Relaxed structures: Ta3In on amorphous HfO2

The learned potential PET-MAD made the oxide and the electrode by melting and quenching. DFT then relaxed the atoms toward forces of 0.1 eV/Å.

A periodic stack of oxide and electrode (Hf42In15O84Ta45), relaxed in r2SCAN:
186
Lattice="10.5 0 0 0 10.5 0 0 0 26.5202" pbc="T T T"
O 9.985 0.386 0.016
O 6.654 4.902 0.008
O 7.134 0.828 0.131
Hf 3.18 2.089 0.102
Hf 2.933 7.635 0.147
O 4.515 3.711 0.256
O 10.262 5.751 0.447
O 8.754 3.54 0.503
Hf 6.653 2.897 0.735
O 4.53 6.492 0.747
Hf 5.569 10.372 1.032
O 2.125 6.071 1.232
O 1.422 8.527 1.238
O 6.949 8.793 1.167
Hf 6.487 6.654 1.3
O 9.442 8.6 1.262
O 4.105 8.976 1.349
O 2.23 0.81 1.392
Hf 0.232 3.813 1.379
O 5.08 1.733 1.747
O 2.323 3.382 1.719
Hf 0.321 10.256 1.736
Hf 0.193 7.012 1.992
Hf 3.759 4.995 2.065
O 0.045 2.049 2.253
O 8.238 6.227 2.281
O 5.849 4.942 2.406
O 7.304 2.66 2.681
O 8.894 0.085 2.753
O 0.42 5.188 3.027
Hf 8.024 8.807 3.023
O 6.004 10.206 3.09
Hf 2.347 1.733 3.254
O 6.124 7.59 3.335
Hf 4.238 8.744 3.371
O 3.664 6.535 3.487
Hf 7.548 4.602 3.637
O 0.92 0.149 3.657
O 3.893 3.197 3.685
O 9.995 8.176 3.664
Hf 5.785 1.722 3.842
O 3.699 0.308 3.951
Hf 9.462 1.574 4.043
O 9.197 3.596 4.262
O 2.376 8.492 4.254
O 1.084 2.516 4.651
O 6.217 3.726 4.834
Hf 0.59 4.396 4.915
O 7.493 1.185 4.998
O 7.599 8.908 5.048
O 7.924 6.044 5.061
Hf 0.686 9.254 5.225
O 2.527 4.87 5.371
Hf 2.94 6.865 5.429
O 4.625 8.526 5.436
Hf 6.326 7.258 5.519
O 9.813 0.383 5.615
Hf 4.383 3.902 5.619
O 4.717 1.796 5.692
O 0.895 7.076 5.757
O 4.858 5.904 5.92
Hf 4.082 10.454 6.188
Hf 7.979 10.302 6.427
Hf 9.386 6.669 6.49
O 10.165 4.865 6.561
O 2.083 10.063 6.583
O 9.726 8.754 6.75
O 5.948 10.257 7.107
O 7.399 7.377 7.201
In 1.609 2.899 8.324
In 4.532 2.878 8.425
In 8.227 4.255 8.641
Ta 2.387 0.051 8.738
In 4.066 7.656 8.67
Ta 10.099 8.735 8.757
In 9.645 1.434 8.871
Ta 5.247 10.379 9.03
Ta 7.83 7.229 9.137
Ta 10.44 5.856 9.488
Ta 6.909 2.268 10.015
Ta 2.752 4.798 10.222
In 5.79 5.227 10.22
Ta 8.017 9.981 10.168
Ta 1.768 7.727 10.259
Ta 3.345 1.973 10.911
Ta 5.864 8.33 10.884
Ta 0.644 10.347 10.948
Ta 0.499 3.162 11.072
Ta 9.461 7.823 11.436
Ta 3.406 9.775 11.45
Ta 8.729 4.83 11.685
Ta 6.051 0.548 11.771
Ta 3.726 6.474 12.02
Ta 8.613 1.891 12.125
Ta 0.865 5.78 12.198
Ta 6.077 3.516 12.629
Ta 6.829 6.52 12.7
Ta 1.512 8.352 13.02
Ta 1.55 1.389 13.126
Ta 2.913 3.891 13.071
Ta 7.367 9.199 13.347
In 4.375 1.361 13.717
Ta 4.606 8.223 13.799
In 9.958 10.158 13.763
In 0.021 3.679 14.118
Ta 9.472 7.013 14.152
Ta 7.583 1.338 14.544
Ta 7.753 4.669 14.647
Ta 4.9 5.447 14.597
Ta 2.085 6.282 14.871
Ta 2.71 9.991 14.956
Ta 6.818 7.338 15.383
Ta 2.522 2.428 15.596
Ta 5.604 3.031 15.703
Ta 5.646 10.022 15.706
Ta 0.78 8.56 16.127
Ta 8.538 9.294 16.082
Ta 0.293 0.996 16.308
Ta 4.058 7.568 16.544
Ta 9.152 6.439 16.865
In 8.432 3.096 16.972
In 0.609 3.968 17.211
In 3.619 4.657 17.178
Ta 6.402 5.439 17.399
In 2.791 10.346 17.68
In 7.077 0.803 17.831
Ta 1.603 6.625 17.895
Ta 6.714 8.177 18.014
In 9.928 8.825 18.601
O 6.671 4.764 19.291
O 2.842 0.552 19.73
O 1.913 6.906 19.723
Hf 8.265 6.035 19.817
O 7.318 7.775 19.972
Hf 1.494 2.012 20.215
O 5.588 9.845 20.311
O 2.118 3.891 20.567
O 10.24 1.69 20.861
O 4.66 2.491 20.902
Hf 6.22 3.783 21.028
O 9.845 5.412 21.141
Hf 4.253 0.463 21.173
Hf 1.389 5.839 21.268
Hf 7.005 9.085 21.51
O 7.339 5.406 21.593
O 9.031 9.777 21.616
O 7.845 2.915 21.699
O 2.408 1.681 22.092
O 3.29 5.866 22.127
O 3.198 9.353 22.216
Hf 8.868 1.219 22.264
O 6.876 0.482 22.434
Hf 3.255 3.571 22.369
O 1.077 7.44 22.552
Hf 8.846 4.553 22.724
O 5.568 8.145 22.662
O 5.217 4.092 22.796
O 8.219 7.736 22.783
O 1.347 4.376 22.894
Hf 10.085 8.675 23.041
Hf 3.56 7.528 23.228
O 4.524 0.877 23.316
O 0.535 0.03 23.505
O 9.649 2.744 23.527
Hf 2.735 0.056 23.81
O 7.41 5.235 24.134
Hf 6.786 7.338 24.131
O 9.916 5.33 24.332
O 8.548 0.594 24.367
Hf 6.288 0.776 24.444
O 3.274 3.767 24.512
O 4.978 6.465 24.478
Hf 5.279 4.447 24.846
Hf 1.386 4.868 24.767
Hf 10.432 1.478 24.927
O 9.683 8.51 24.926
O 3.136 8.889 24.869
O 2.39 6.537 24.968
O 6.638 9.27 24.983
O 6.393 2.72 25.05
O 1.977 1.315 25.182
O 4.542 0.732 25.913
Hf 8.608 5.286 25.906
O 0.794 3.31 25.993
O 7.682 7.119 26.047
Hf 8.443 9.436 26.13

A periodic stack of oxide and electrode (Hf42In15O84Ta45), relaxed in r2SCAN:
186
Lattice="10.5 0 0 0 10.5 0 0 0 27.0407" pbc="T T T"
Hf 0.93 4.241 0.048
O 5.444 3.921 0.07
O 0.741 9.304 0.168
Hf 1.202 0.718 0.454
O 9.407 0.716 0.48
O 7.336 9.35 0.529
Hf 7.743 4.097 0.612
Hf 4.698 5.919 0.639
O 3.034 7.647 0.59
O 6.891 5.866 0.708
O 9.306 7.662 0.713
Hf 3.852 3.013 1.199
Hf 0.963 7.524 1.178
O 5.505 1.42 1.25
O 9.707 3.746 1.558
Hf 7.464 7.64 1.639
O 1.872 3.39 1.818
O 5.378 7.537 1.769
O 2.578 10.416 1.843
Hf 4.185 9.188 1.906
Hf 9.254 1.821 2.222
O 4.431 4.804 2.288
O 0.576 1.049 2.424
O 7.415 3.129 2.433
O 0.774 6.037 2.571
O 0.299 8.613 2.922
O 7.965 0.634 3.153
Hf 6.077 1.609 3.236
O 4.232 2.529 3.261
O 7.988 6.106 3.279
O 2.974 8.398 3.429
O 7.389 8.594 3.369
O 5.036 10.217 3.419
Hf 1 4.113 3.553
Hf 1.453 10.128 3.643
O 9.643 2.777 4.005
Hf 10.237 7.091 4.228
Hf 4.481 4.313 4.322
Hf 8.203 4.31 4.333
O 2.594 5.103 4.367
O 5.057 6.256 4.641
O 10.103 5.12 4.711
O 10.274 0.118 4.839
O 6.336 3.316 4.787
Hf 6.904 7.18 4.863
Hf 8.165 9.96 4.891
O 1.431 2.665 4.981
Hf 3.073 7.114 4.957
O 2.798 0.268 5.121
O 6.427 0.819 5.118
O 8.879 8.07 5.3
O 1.202 7.513 5.383
Hf 4.767 10.027 5.5
O 7.603 5.601 5.805
O 6.494 8.906 5.807
Hf 10.097 1.89 5.887
O 8.581 3.27 6.249
O 3.873 3.613 6.214
O 3.907 8.378 6.19
Hf 2.731 1.925 6.381
O 8.431 0.776 6.538
Hf 6.876 2.124 6.682
O 4.759 1.071 6.89
O 0.899 1.959 7.406
In 8.688 5.123 7.656
Ta 3.909 4.098 8.245
In 3.426 6.949 8.29
Ta 4.562 1.554 8.92
In 0.187 7.618 8.991
In 2.44 10.082 9.098
Ta 1.905 2.38 9.259
Ta 6.455 3.906 9.349
Ta 1.553 5.078 10.228
Ta 5.272 8.911 10.182
Ta 8.636 5.859 10.264
In 8.31 9.351 10.29
Ta 9.351 3.133 10.41
Ta 6.708 1.521 10.617
Ta 4.797 6.062 10.709
Ta 2.446 7.959 10.803
Ta 4.031 3.494 11.194
Ta 0.248 10.498 11.422
Ta 3.476 0.577 11.823
Ta 1.233 2.815 11.925
Ta 7.081 4.189 11.94
Ta 6.969 7.354 11.943
Ta 10.359 7.454 11.913
Ta 9.876 4.794 12.588
Ta 4.413 8.156 12.74
Ta 6.535 10.103 12.659
Ta 2.393 5.769 12.894
Ta 8.945 1.845 13.03
Ta 5.779 2.153 13.287
Ta 1.786 8.85 13.3
Ta 5.174 5.381 13.832
Ta 3.216 2.934 13.91
Ta 1.185 0.898 13.954
Ta 9.243 9.445 13.973
In 8.189 6.399 14.282
Ta 4.148 10.498 14.66
Ta 0.542 3.604 14.799
Ta 7.725 3.632 14.812
Ta 0.477 6.817 14.816
Ta 6.294 8.319 14.774
Ta 3.443 7.486 15.296
Ta 7.099 0.568 15.362
Ta 9.639 1.343 15.887
Ta 5.121 2.936 15.903
Ta 2.828 4.941 15.9
Ta 1.068 9.433 15.959
Ta 2.422 1.887 16.381
Ta 6.177 5.68 16.424
Ta 9 8.28 16.532
Ta 9.441 5.242 16.593
Ta 1.157 7.006 17.508
In 7.631 3.046 17.605
In 5.97 8.409 17.641
In 3.225 9.421 17.665
In 5.175 0.836 17.757
In 0.889 3.762 17.949
In 0.635 0.634 18.305
In 8.069 0.146 18.408
In 4.019 3.703 18.435
In 7.795 6.175 18.883
O 1.592 7.275 19.427
O 3.605 5.159 20.279
O 1.381 0.299 20.378
O 4.046 2.216 20.461
Hf 1.686 5.473 20.616
O 9.261 8.513 20.561
Hf 0.78 8.805 20.792
O 1.3 3.441 21.091
O 6.265 3.736 21.151
Hf 5.294 5.674 21.201
O 4.891 7.637 21.233
Hf 2.348 1.748 21.376
Hf 5.742 1.725 21.616
O 9.417 4.5 21.61
O 0.483 6.906 21.586
Hf 8.141 9.94 21.623
O 6.018 10.17 21.573
O 7.865 1.443 21.676
Hf 8.947 6.738 21.728
O 2.31 9.021 22.243
O 7.139 5.829 22.31
Hf 4.383 9.173 22.281
O 10.247 9.726 22.48
Hf 7.764 3.834 22.586
O 3.929 0.915 22.693
O 2.057 5.232 22.663
O 7.723 8.178 22.718
Hf 0.432 3.951 23.066
O 4.685 5.742 23.133
O 1.667 2.137 23.329
O 6.316 2.482 23.382
O 9.637 5.768 23.632
O 9.287 2.876 23.799
Hf 6.413 6.862 24.007
O 5.044 8.544 24.049
Hf 0.956 9.234 24.01
Hf 2.99 5.463 24.417
O 6.979 4.776 24.521
O 3.876 3.531 24.612
O 2.275 7.431 24.641
Hf 3.166 1.57 24.669
O 1.242 4.443 24.947
O 2.672 10.065 24.945
O 10.11 8.186 25.016
Hf 5.793 3.296 25.126
O 0.047 0.216 25.176
O 5.109 1.29 25.324
O 7.931 0.143 25.376
Hf 9.255 1.79 25.459
Hf 9.418 6.298 25.473
O 7.684 7.313 25.457
O 4.712 6.536 25.652
Hf 3.704 8.393 25.68
O 9.19 4.461 26.305
O 7.422 2.43 26.41
O 0.41 2.395 26.484
Hf 9.18 9.354 26.451
Hf 6.305 0.422 26.682
O 2.879 1.778 26.785
O 0.605 6.215 26.771
O 3.002 4.75 27.035
O 4.735 9.611 26.972

A periodic stack of oxide and electrode (Hf42In15O84Ta45), relaxed in r2SCAN:
186
Lattice="10.5 0 0 0 10.5 0 0 0 26.9935" pbc="T T T"
Hf 8.201 4.764 0.008
Hf 8.2 9.532 0.17
Hf 5.45 6.792 0.333
O 1.702 0.301 0.474
O 9.726 8.169 0.533
O 4.28 0.335 0.847
O 7.024 0.744 0.986
O 1.309 5.413 0.962
O 6.676 8.529 1.022
O 1.805 8.006 1.08
O 3.978 5.548 1.371
O 6.854 5.646 1.367
O 4.252 8.169 1.542
O 10.318 2.175 1.625
O 5.312 2.915 1.594
O 2.567 2.994 1.575
O 9.234 4.673 1.72
O 9.019 10.118 2.062
Hf 2.511 0.909 2.289
Hf 0.649 3.982 2.288
Hf 5.686 9.862 2.304
Hf 2.85 6.886 2.53
Hf 8.398 1.527 2.562
Hf 10.273 8.484 2.594
Hf 4.22 3.879 2.928
O 1.163 10.034 2.936
O 2.37 4.884 3.328
Hf 7.575 5.367 3.276
O 8.789 7.084 3.304
O 3.907 10.36 3.316
O 6.687 0.893 3.383
O 1.045 7.074 3.484
O 5.485 5.191 3.678
O 8.09 3.448 3.78
O 1.763 1.854 3.931
O 6.075 9.072 4.109
O 0.035 4.231 4.217
O 3.734 7.407 4.272
O 9.159 1.121 4.398
O 9.914 9.075 4.529
O 4.214 2.84 4.661
Hf 0.685 0.125 4.857
Hf 1.156 5.741 5.135
O 7.133 6.288 5.134
Hf 7.162 0.138 5.222
Hf 4.142 9.316 5.176
Hf 8.666 7.608 5.357
Hf 9.318 2.931 5.567
Hf 2.272 2.976 5.648
Hf 4.979 6.131 5.611
O 2.295 9.848 5.632
O 3.008 5.089 5.764
O 5.286 0.381 5.944
O 0.446 1.774 6.078
O 7.401 2.013 6.097
O 10.234 6.701 6.057
O 7.935 9.194 6.273
Hf 5.401 2.43 6.421
O 0.742 4.135 6.549
O 5.654 4.432 6.511
O 4.885 7.975 6.572
O 3.384 2.283 7.085
Ta 0.453 3.514 8.526
Ta 5.612 4.869 8.494
Ta 4.881 7.609 8.59
In 8.241 3.909 8.684
In 2.646 5.835 8.726
In 9.386 8.772 8.687
Ta 3.644 2.863 9.021
In 6.722 9.893 9.042
In 2.126 8.756 9.409
Ta 9.096 1.078 9.753
Ta 7.29 6.961 9.86
Ta 4.203 0.118 10.019
Ta 10.241 5.995 9.966
Ta 1.371 1.329 10.241
Ta 6.285 2.308 10.387
Ta 1.808 4.192 10.877
Ta 4.571 5.035 10.962
Ta 9.674 3.29 11.185
Ta 10.383 8.426 11.288
Ta 5.102 8.279 11.478
Ta 7.243 4.754 11.588
Ta 7.746 9.597 11.73
Ta 3.681 2.288 11.751
Ta 2.555 7.036 12.02
Ta 2.506 10.19 12.271
Ta 10.184 0.394 12.38
Ta 5.493 0.404 12.659
Ta 8.405 7.039 12.686
Ta 0.356 5.571 12.837
Ta 7.967 1.788 12.994
Ta 1.076 2.475 13.133
Ta 5.769 3.395 13.433
Ta 3.044 4.351 13.419
Ta 4.955 6.298 13.517
Ta 0.766 8.307 13.822
Ta 8.924 4.142 14.092
Ta 6.441 8.482 14.134
Ta 3.676 8.916 14.339
Ta 3.709 1.637 14.569
Ta 8.898 9.641 14.623
Ta 1.265 0.346 14.96
Ta 2.353 6.365 15.061
Ta 6.986 5.774 15.249
Ta 6.414 0.444 15.34
Ta 9.626 6.849 15.423
Ta 9.483 1.802 15.546
Ta 4.451 4.471 15.842
In 1.487 3.492 15.927
Ta 6.993 2.977 16.04
Ta 4.707 7.336 16.307
Ta 9.179 4.544 16.701
In 1.557 8.562 16.786
In 7.436 8.311 16.971
In 3.915 10.14 17.023
In 4.611 2.223 17.65
In 0.491 0.79 17.751
In 7.935 0.611 17.925
In 6.422 5.283 18.061
In 2.858 5.645 18.099
In 10.417 6.618 18.277
O 1.414 0.909 19.682
O 0.103 7.848 20.08
O 3.033 9.54 20.623
Hf 0.957 9.576 20.617
O 3.742 3.289 20.739
O 5.002 0.744 20.779
Hf 3.081 1.29 20.776
O 6.81 8.674 20.813
O 8.815 5.663 21.053
O 9.935 2.891 21.198
O 6.371 4.465 21.195
O 4.833 6.966 21.22
O 9.773 0.01 21.255
O 7.339 1.986 21.275
Hf 3.619 5.3 21.32
Hf 4.825 9.109 21.422
Hf 7.758 10.493 21.464
Hf 6.946 6.721 21.601
O 1.812 5.804 21.706
Hf 5.479 2.665 21.838
Hf 8.307 3.858 21.808
Hf 10.492 6.729 21.798
O 1.694 0.519 22.272
O 8.68 7.718 22.543
O 0.953 8.469 22.492
Hf 10.392 1.614 22.571
O 3.859 1.807 22.847
O 6.188 10.17 22.761
O 4.464 4.62 23.072
O 3.923 8.96 23.244
O 8.622 0.718 23.331
O 1.316 3.07 23.44
O 7.427 5.298 23.373
O 6.313 7.508 23.484
O 9.186 3.171 23.616
O 10.118 5.875 23.638
O 6.456 2.85 23.67
Hf 2.059 9.491 23.804
Hf 8.27 6.921 24.344
Hf 2.769 1.947 24.465
Hf 5.806 9.237 24.485
Hf 5.783 4.618 24.555
O 0.94 0.761 24.707
Hf 0.246 4.259 24.662
Hf 7.965 1.886 24.826
O 3.377 0.074 25.193
O 7.718 8.67 25.345
O 6.37 0.606 25.426
O 1.729 5.516 25.502
O 1.694 8.413 25.511
O 4.12 2.887 25.756
O 6.922 6.02 25.827
O 1.564 3.012 26.018
O 4.491 5.469 25.959
O 9.508 5.969 26.009
O 4.719 8.309 26.002
O 9.483 3.241 26.065
O 9.066 0.646 26.191
O 6.868 3.307 26.199
Hf 0.31 1.503 26.641
Hf 0.732 6.969 26.643
Hf 2.938 4.439 26.79
Hf 3.14 9.287 26.888
Hf 5.503 1.8 26.959
